Relaxed crystal structures

Ag2HgSnTeSe3 (P1), relaxed in r2SCAN:
{"group": "P1", "cell": {"a": 6.198, "b": 6.26, "c": 7.504, "alpha": 66.09, "beta": 114.53, "gamma": 89.65}, "sites": [["Ag", "1a", 0, 0, 0], ["Ag", "1a", 0.2511, 0.2644, 0.5336], ["Hg", "1a", 0.7591, 0.7521, 0.509], ["Sn", "1a", 0.5165, 0.5173, 0.0063], ["Te", "1a", 0.3734, 0.1461, 0.2617], ["Se", "1a", 0.1478, 0.8703, 0.7643], ["Se", "1a", 0.6329, 0.3859, 0.7686], ["Se", "1a", 0.8796, 0.6315, 0.2514]]}
